Relaxed surfaces of Bi4Se3 (R-3m)

Miller indices refer to the conventional cell with roughly a = 4.3 Å, c = 41.1 Å. A slab's termination, or an adsorbate's site, needn't be the most stable one. Unless it was free, the lattice is the bulk crystal's, which may come from another functional.

A (0001) slab (4 Bi and 3 Se atoms), relaxed in r2SCAN+D4 with the first 3 atoms held:
7
Lattice="4.2702 0 0 -2.1351 3.6981 0 0 0 25.537" pbc="T T F"
Se 2.135 1.233 10.589
Bi 0 0 12.446
Se 0 2.465 13.948
Se 0 0 7.22
Bi 0 2.465 8.693
Bi 2.135 1.233 16.617
Bi 0 0 18.35

A (1 1 -2 12) slab (24 Bi and 18 Se atoms), relaxed in r2SCAN+D4:
42
Lattice="7.3962 0 0 2.4654 16.1603 0 0 0 25.1855" pbc="T T F"
Bi 4.503 12.537 7.327
Bi 4.79 9.47 7.549
Se 7.423 9.742 7.979
Se 6.169 5.902 8.089
Se 4.93 1.74 8.234
Bi 7.042 14.027 8.183
Bi 7.124 3.166 8.987
Bi 8.383 7.251 8.98
Bi 9.08 11.861 9.003
Se 1.233 0.79 9.893
Se 2.515 4.808 9.923
Se 3.668 8.94 9.944
Bi 4.87 13.527 10.218
Bi 3.634 1.994 10.572
Bi 4.854 6.408 10.635
Bi 6.099 10.94 11.231
Se 6.253 3.738 11.498
Se 7.468 7.69 11.517
Se 7.381 15.862 11.759
Bi 8.605 12.483 11.947
Bi 7.283 1.013 12.556
Bi 1.378 5.36 12.558
Bi 2.458 10.024 13.247
Se 3.751 6.671 13.359
Se 2.409 2.633 13.622
Se 3.662 14.837 13.595
Bi 4.974 11.562 13.941
Bi 5.025 4.378 14.545
Bi 6.266 16.124 14.483
Bi 6.196 8.979 14.975
Se 6.144 1.564 15.194
Se 7.426 5.585 15.223
Se 7.428 13.585 15.198
Bi 1.534 3.214 16.129
Bi 2.734 15.286 16.13
Bi 2.004 10.677 16.186
Se 3.726 4.642 16.881
Se 2.481 0.469 17.028
Bi 4.034 8.511 17.022
Se 3.676 12.804 17.166
Bi 6.307 13.075 17.6
Bi 6.581 10.008 17.85

A (10-11) slab (16 Bi and 12 Se atoms), relaxed in r2SCAN+D4:
28
Lattice="4.2702 0 0 -2.1351 13.7746 0 0 0 29.8195" pbc="T T F"
Se 2.135 9.958 7.446
Bi 0 11.481 8.257
Bi 0 5.014 9.137
Se 0 0.023 9.358
Bi 2.135 7.033 9.818
Bi 2.135 1.869 10.351
Se 0 10.536 10.856
Se 0 3.51 11.543
Bi 2.135 12.272 11.761
Bi 2.135 6.105 12.708
Se 2.135 0.457 12.809
Bi 0 8.058 13.546
Bi 0 2.25 14.331
Se 2.135 10.953 14.504
Se 2.135 3.815 15.316
Bi 0 12.517 15.488
Bi 0 6.709 16.273
Se 0 0.536 17.011
Bi 2.135 8.663 17.112
Bi 2.135 2.495 18.059
Se 0 11.258 18.276
Se 0 4.232 18.963
Bi 2.135 12.898 19.469
Bi 2.135 7.735 20.002
Se 2.135 0.97 20.461
Bi 0 9.753 20.683
Bi 0 3.287 21.562
Se 2.135 4.809 22.374

A (10-11) slab (24 Bi and 18 Se atoms), relaxed in r2SCAN+D4:
42
Lattice="4.2702 0 0 -2.1351 13.7746 0 0 0 37.186" pbc="T T F"
Se 2.135 9.938 7.404
Bi 0 11.456 8.221
Bi 0 5.032 8.972
Se 2.135 13.745 9.325
Bi 2.135 7.028 9.709
Bi 2.135 1.792 10.316
Se 0 10.497 10.821
Se 0 3.531 11.377
Bi 2.135 12.214 11.759
Bi 2.135 6.111 12.609
Se 2.135 0.467 12.739
Bi 0 8.039 13.52
Bi 0 2.363 14.189
Se 2.135 10.931 14.521
Se 2.135 3.881 15.241
Bi 0 12.478 15.585
Bi 0 6.62 16.203
Se 0 0.729 16.722
Bi 2.135 8.451 17.273
Bi 2.135 2.561 17.944
Se 0 11.262 18.102
Se 0 4.168 19.084
Bi 2.135 12.869 19.242
Bi 2.135 6.978 19.913
Se 2.135 0.926 20.464
Bi 0 8.81 20.983
Bi 0 2.952 21.601
Se 2.135 11.548 21.945
Se 2.135 4.498 22.665
Bi 0 13.066 22.997
Bi 0 7.39 23.666
Se 0 1.188 24.447
Bi 2.135 9.318 24.577
Bi 2.135 3.215 25.427
Se 0 11.898 25.809
Se 0 4.933 26.365
Bi 2.135 13.638 26.87
Bi 2.135 8.401 27.477
Se 2.135 1.684 27.861
Bi 0 10.397 28.214
Bi 0 3.973 28.965
Se 2.135 5.491 29.782

A (1 0 -1 31) slab (36 Bi and 27 Se atoms), relaxed in r2SCAN+D4 with the first 33 atoms held:
63
Lattice="4.2702 0 0 -2.1351 40.6016 0 0 0 29.1139" pbc="T T F"
Se 2.135 39.462 11.887
Bi 0 14.545 11.976
Bi 0 4.008 12.139
Se 0 9.277 12.058
Se 0 19.693 12.228
Bi 2.135 28.707 12.657
Bi 2.135 33.928 12.708
Se 2.135 2.34 13.137
Bi 2.135 18.025 13.226
Se 2.135 12.757 13.307
Bi 2.135 7.489 13.389
Se 2.135 23.174 13.478
Bi 0 32.188 13.907
Bi 0 37.409 13.958
Se 0 5.821 14.386
Bi 0 21.506 14.475
Bi 0 10.969 14.638
Se 0 16.238 14.557
Se 0 26.654 14.727
Bi 0 0.287 15.207
Bi 2.135 35.668 15.156
Se 2.135 9.302 15.636
Bi 2.135 24.986 15.725
Se 2.135 19.718 15.807
Bi 2.135 14.45 15.888
Se 2.135 30.135 15.977
Bi 0 39.149 16.406
Bi 2.135 3.768 16.457
Se 0 12.782 16.886
Bi 0 28.467 16.975
Bi 0 17.931 17.138
Se 0 23.199 17.056
Se 0 33.615 17.227
Se 0 5.897 7.292
Se 2.135 9.358 8.414
Bi 2.135 4.239 8.452
Bi 0 23.339 9.194
Bi 0 7.714 9.348
Se 0 2.517 9.62
Se 0 12.748 9.734
Bi 2.135 26.987 10.176
Bi 2.135 21.84 10.634
Bi 2.135 11.1 10.7
Se 2.135 5.808 10.754
Se 2.135 16.207 11.004
Bi 2.135 0.446 11.064
Bi 0 30.446 11.432
Bi 0 25.337 11.491
Bi 0 7.138 17.623
Bi 0 2.029 17.682
Bi 2.135 32.029 18.05
Se 2.135 16.269 18.109
Bi 2.135 21.376 18.414
Se 2.135 26.667 18.36
Bi 2.135 10.635 18.479
Bi 2.135 5.488 18.938
Se 0 19.727 19.38
Se 0 29.958 19.494
Bi 0 24.761 19.765
Bi 0 9.136 19.92
Se 2.135 23.118 20.7
Bi 2.135 28.236 20.662
Se 0 26.579 21.821

A (20-25) slab (24 Bi and 18 Se atoms), relaxed in r2SCAN+D4 with the first 18 atoms held:
42
Lattice="4.2702 0 0 -2.1351 28.1223 0 0 0 26.8189" pbc="T T F"
Bi 0 5.856 11.192
Bi 0 15.738 11.499
Bi 0 26.04 11.712
Bi 2.135 7.8 12.019
Se 2.135 17.474 12.373
Se 0 0 12.507
Se 0 10.648 12.642
Bi 0 20.322 12.996
Bi 2.135 2.082 13.303
Bi 2.135 12.385 13.516
Bi 2.135 22.267 13.823
Se 0 3.818 14.177
Se 0 14.466 14.311
Se 0 25.115 14.446
Bi 2.135 6.666 14.8
Bi 2.135 16.548 15.107
Bi 2.135 26.851 15.32
Bi 0 8.611 15.627
Se 0 23.369 7.561
Bi 2.135 4.392 7.778
Bi 0 6.49 8.269
Bi 2.135 24.955 8.253
Se 0 27.281 9.193
Se 2.135 9.779 9.375
Bi 0 1.183 9.733
Bi 2.135 18.663 9.817
Bi 0 11.456 9.984
Bi 0 20.814 10.014
Se 2.135 3.144 10.226
Se 2.135 13.731 10.876
Se 2.135 24.246 10.936
Se 2.135 0.797 15.752
Se 0 18.355 15.867
Se 2.135 11.449 16.223
Bi 2.135 21.692 16.785
Bi 0 3.055 16.85
Bi 0 13.254 16.953
Bi 0 23.847 16.975
Se 2.135 4.645 17.55
Se 2.135 15.305 17.607
Bi 0 17.614 18.548
Se 2.135 19.198 19.26

A (10-13) slab (36 Bi and 27 Se atoms), relaxed in r2SCAN+D4 with the first 27 atoms held:
63
Lattice="4.2702 0 0 -2.1351 42.6269 0 0 0 26.994" pbc="T T F"
Se 2.135 2.923 11.432
Bi 0 35.87 11.488
Bi 0 25.983 11.6
Bi 0 15.681 11.824
Bi 0 5.795 11.935
Se 2.135 38.742 11.991
Se 2.135 28.097 12.307
Se 2.135 17.452 12.623
Bi 2.135 7.773 12.679
Bi 0 40.513 12.79
Bi 0 30.211 13.014
Bi 0 20.325 13.125
Se 0 10.645 13.181
Se 0 0 13.497
Se 2.135 31.982 13.813
Bi 2.135 22.302 13.869
Bi 2.135 12.416 13.98
Bi 2.135 2.114 14.204
Bi 0 34.854 14.315
Se 0 25.174 14.371
Se 0 14.53 14.687
Se 0 3.885 15.003
Bi 2.135 36.832 15.059
Bi 2.135 26.946 15.17
Bi 2.135 16.643 15.394
Bi 2.135 6.757 15.506
Se 0 39.704 15.561
Se 0 23.143 7.595
Bi 2.135 24.764 8.217
Se 0 37.744 8.644
Bi 2.135 3.975 8.84
Bi 0 6.122 8.966
Se 0 27.121 9.052
Bi 2.135 39.36 9.279
Bi 2.135 29.201 9.617
Se 2.135 9.648 9.912
Bi 2.135 18.544 10.021
Bi 0 20.704 10.127
Se 0 41.674 10.207
Se 0 31.041 10.263
Bi 0 11.339 10.456
Bi 0 1.027 10.681
Se 2.135 24.148 10.924
Bi 2.135 33.817 11.048
Se 2.135 13.644 11.291
Se 0 28.983 15.703
Bi 0 8.81 15.946
Se 0 18.479 16.07
Bi 2.135 41.6 16.313
Bi 2.135 31.288 16.538
Se 2.135 11.586 16.731
Se 2.135 0.953 16.787
Bi 2.135 21.923 16.867
Bi 0 24.083 16.973
Se 0 32.979 17.082
Bi 0 13.426 17.377
Bi 0 3.267 17.715
Se 2.135 15.506 17.942
Bi 2.135 36.505 18.028
Bi 0 38.652 18.154
Se 2.135 4.883 18.35
Bi 0 17.862 18.777
Se 2.135 19.484 19.399

A (1 0 -1 13) slab (20 Bi and 15 Se atoms), relaxed in r2SCAN+D4 with the first 14 atoms held:
35
Lattice="4.2702 0 0 -2.1351 21.0955 0 0 0 27.6846" pbc="T T F"
Bi 0 19.052 11.682
Bi 2.135 7.387 12.04
Se 2.135 16.908 12.291
Bi 0 5.334 12.542
Bi 0 14.764 12.9
Se 2.135 12.851 13.24
Se 2.135 2.679 13.748
Bi 0 0.766 14.087
Bi 0 10.196 14.445
Se 0 19.717 14.696
Bi 2.135 8.143 14.947
Bi 2.135 17.573 15.305
Se 0 15.66 15.645
Se 0 5.488 16.153
Bi 2.135 1.512 7.464
Bi 2.135 20.632 8.182
Se 0 18.008 9.064
Bi 0 4.632 9.61
Bi 2.135 16.104 9.567
Se 0 14.09 10.04
Bi 2.135 2.628 10.28
Bi 2.135 11.774 10.62
Se 0 10.073 11.094
Se 2.135 20.92 11.084
Bi 2.135 13.015 16.49
Bi 2.135 3.578 16.62
Se 0 1.379 17.144
Bi 0 11.137 17.373
Bi 0 20.243 17.746
Se 2.135 18.353 18.025
Se 2.135 8.2 18.491
Bi 0 6.463 18.768
Se 2.135 4.056 19.426
Bi 0 1.981 19.936
Se 2.135 0.051 20.362

A (1 0 -1 34) slab (36 Bi and 27 Se atoms), relaxed in r2SCAN+D4 with the first 35 atoms held:
63
Lattice="4.2702 0 0 0 44.0999 0 0 0 28.5148" pbc="T T F"
Bi 0 14.218 11.726
Se 0 19.371 11.832
Bi 2.135 33.614 11.908
Se 0 8.954 11.957
Bi 2.135 28.394 12.005
Se 0 42.637 12.081
Bi 0 3.69 12.187
Bi 2.135 17.732 12.876
Se 2.135 22.886 12.982
Se 2.135 12.469 13.107
Bi 0 37.129 13.058
Se 2.135 2.051 13.232
Bi 0 31.909 13.155
Bi 2.135 7.205 13.338
Bi 0 21.247 14.027
Se 0 26.401 14.133
Bi 2.135 40.643 14.209
Se 0 15.983 14.257
Bi 2.135 35.423 14.306
Se 0 5.566 14.382
Bi 0 10.72 14.488
Bi 2.135 24.762 15.177
Se 2.135 29.915 15.283
Bi 0 0.058 15.359
Se 2.135 19.498 15.408
Se 2.135 9.081 15.533
Bi 0 38.938 15.456
Bi 2.135 14.234 15.639
Bi 0 28.276 16.328
Se 0 33.43 16.434
Bi 2.135 3.572 16.51
Se 0 23.012 16.558
Bi 2.135 42.452 16.607
Se 0 12.595 16.683
Bi 0 17.749 16.789
Se 0 5.442 7.29
Se 2.135 8.932 8.31
Bi 2.135 3.819 8.493
Bi 0 7.319 9.293
Se 0 12.355 9.531
Se 0 2.13 9.711
Bi 2.135 26.363 9.754
Bi 2.135 10.743 10.548
Se 2.135 15.836 10.705
Bi 0 30.082 10.718
Se 2.135 5.45 10.753
Bi 2.135 0.1 11.212
Bi 0 24.961 11.308
Bi 2.135 31.868 17.304
Bi 0 6.972 17.581
Bi 0 1.869 17.784
Se 2.135 16.107 17.809
Se 2.135 26.535 17.756
Bi 2.135 21.22 17.962
Bi 2.135 10.491 18.335
Se 0 29.82 18.777
Bi 2.135 5.36 18.943
Se 0 19.609 18.983
Bi 0 24.656 19.206
Bi 0 9.035 19.82
Bi 2.135 28.158 20.05
Se 2.135 23.045 20.193
Se 0 26.537 21.228

A (1 0 -1 22) slab (28 Bi and 21 Se atoms), relaxed in r2SCAN+D4 with the first 21 atoms held:
49
Lattice="4.2702 0 0 0 30.392 0 0 0 28.2454" pbc="T T F"
Bi 0 5.355 11.884
Bi 2.135 23.202 12.106
Se 2.135 17.609 12.238
Se 0 10.593 12.453
Se 2.135 3.577 12.669
Bi 2.135 28.376 12.801
Bi 0 15.831 13.022
Bi 2.135 8.655 13.554
Bi 0 26.501 13.775
Se 0 20.909 13.907
Se 2.135 13.893 14.123
Se 0 6.877 14.338
Bi 0 1.284 14.47
Bi 2.135 19.131 14.692
Bi 0 11.955 15.223
Bi 2.135 29.801 15.445
Se 2.135 24.209 15.577
Se 0 17.193 15.792
Se 2.135 10.176 16.007
Bi 2.135 4.584 16.139
Bi 0 22.431 16.361
Se 0 7.836 7.278
Bi 0 18.275 8.031
Bi 2.135 6.051 8.196
Se 2.135 11.103 8.86
Se 0 4.229 9.206
Bi 2.135 16.612 9.282
Bi 2.135 21.8 9.43
Bi 0 9.348 9.576
Bi 2.135 2.031 10.354
Bi 0 20.003 10.537
Se 0 14.256 10.584
Se 2.135 7.298 10.729
Se 0 0.419 11.07
Bi 0 25.078 11.102
Bi 2.135 12.501 11.36
Bi 2.135 15.209 16.919
Bi 0 2.723 17.158
Se 0 27.361 17.213
Bi 0 7.878 17.346
Se 2.135 20.459 17.518
Se 0 13.463 17.677
Bi 2.135 25.739 17.905
Bi 2.135 6.256 18.668
Bi 0 18.394 18.672
Se 0 23.555 19.068
Se 2.135 16.653 19.401
Bi 2.135 21.702 20.013
Se 0 19.923 20.954

A (20-25) slab (48 Bi and 36 Se atoms), relaxed in r2SCAN+D4 with the first 34 atoms held:
84
Lattice="4.2702 0 0 0 56.2446 0 0 0 25.2845" pbc="T T F"
Se 0 18.284 10.703
Se 2.135 46.407 10.703
Se 2.135 0.81 10.838
Se 0 28.933 10.838
Se 2.135 11.459 10.973
Se 0 39.581 10.973
Bi 2.135 21.133 11.327
Bi 0 49.255 11.327
Bi 0 2.892 11.634
Bi 2.135 31.015 11.634
Bi 0 13.195 11.846
Bi 2.135 41.317 11.846
Bi 0 23.077 12.154
Bi 2.135 51.199 12.154
Se 2.135 4.628 12.507
Se 0 32.751 12.507
Se 2.135 15.277 12.642
Se 0 43.399 12.642
Se 2.135 25.925 12.777
Se 0 54.048 12.777
Bi 0 7.477 13.131
Bi 2.135 35.599 13.131
Bi 0 17.359 13.438
Bi 2.135 45.481 13.438
Bi 0 27.661 13.651
Bi 2.135 55.784 13.651
Bi 2.135 9.421 13.958
Bi 0 37.544 13.958
Se 2.135 19.095 14.311
Se 0 47.217 14.311
Se 0 1.621 14.446
Se 2.135 29.743 14.446
Se 0 12.269 14.581
Se 2.135 40.392 14.581
Se 0 56.121 7.401
Se 0 10.634 7.547
Se 2.135 38.69 7.619
Bi 0 29.558 8.102
Bi 2.135 1.67 8.236
Bi 0 19.515 8.184
Bi 2.135 47.615 8.179
Bi 2.135 12.189 8.289
Bi 0 40.277 8.295
Bi 2.135 21.667 8.39
Bi 0 49.762 8.386
Se 2.135 31.287 8.541
Se 0 3.64 9.009
Se 2.135 52.921 9.134
Se 0 25.048 9.191
Se 0 14.473 9.322
Se 2.135 42.581 9.321
Bi 0 54.595 9.697
Bi 2.135 26.706 9.761
Bi 2.135 16.424 9.866
Bi 0 34.021 9.876
Bi 0 44.543 9.875
Bi 2.135 6.16 10
Bi 0 8.297 10.221
Bi 2.135 36.143 10.16
Bi 0 22.533 15.125
Bi 2.135 50.379 15.064
Bi 0 52.517 15.285
Bi 2.135 14.133 15.41
Bi 2.135 24.656 15.409
Bi 0 42.252 15.419
Bi 0 31.97 15.523
Bi 2.135 4.082 15.587
Se 0 16.095 15.964
Se 2.135 44.203 15.963
Se 2.135 33.628 16.093
Se 0 5.755 16.151
Se 2.135 55.036 16.276
Se 0 27.389 16.744
Bi 2.135 8.914 16.899
Bi 0 37.009 16.894
Bi 0 0.761 17.048
Bi 2.135 18.399 16.99
Bi 0 46.488 16.995
Bi 0 11.062 17.106
Bi 2.135 39.161 17.1
Bi 2.135 29.118 17.183
Se 0 19.986 17.666
Se 2.135 48.043 17.737
Se 2.135 2.555 17.884

A (20-25) slab (24 Bi and 18 Se atoms), relaxed in r2SCAN+D4 with the first 17 atoms held:
42
Lattice="4.2702 0 0 -2.1351 28.1223 0 0 0 25.1497" pbc="T T F"
Se 0 18.284 10.703
Se 2.135 0.81 10.838
Se 2.135 11.459 10.973
Bi 2.135 21.133 11.327
Bi 0 2.892 11.634
Bi 0 13.195 11.846
Bi 0 23.077 12.154
Se 2.135 4.628 12.507
Se 2.135 15.277 12.642
Se 2.135 25.925 12.777
Bi 0 7.477 13.131
Bi 0 17.359 13.438
Bi 0 27.661 13.651
Bi 2.135 9.421 13.958
Se 2.135 19.095 14.311
Se 0 1.621 14.446
Se 0 12.269 14.581
Se 2.135 27.986 7.368
Se 0 10.608 7.569
Bi 2.135 1.696 8.173
Bi 0 19.538 8.189
Bi 2.135 12.174 8.289
Bi 2.135 21.692 8.395
Se 0 3.624 8.991
Se 0 24.821 9.128
Se 0 14.47 9.323
Bi 2.135 26.516 9.664
Bi 2.135 16.425 9.868
Bi 2.135 6.122 9.956
Bi 0 8.255 10.226
Bi 0 22.486 15.125
Bi 2.135 24.627 15.339
Bi 2.135 14.131 15.411
Bi 2.135 3.881 15.518
Se 0 16.089 15.965
Se 0 5.509 16.153
Se 0 27.409 16.695
Bi 2.135 8.931 16.9
Bi 2.135 18.381 16.991
Bi 0 1.053 17.122
Bi 0 11.076 17.109
Se 0 19.957 17.688
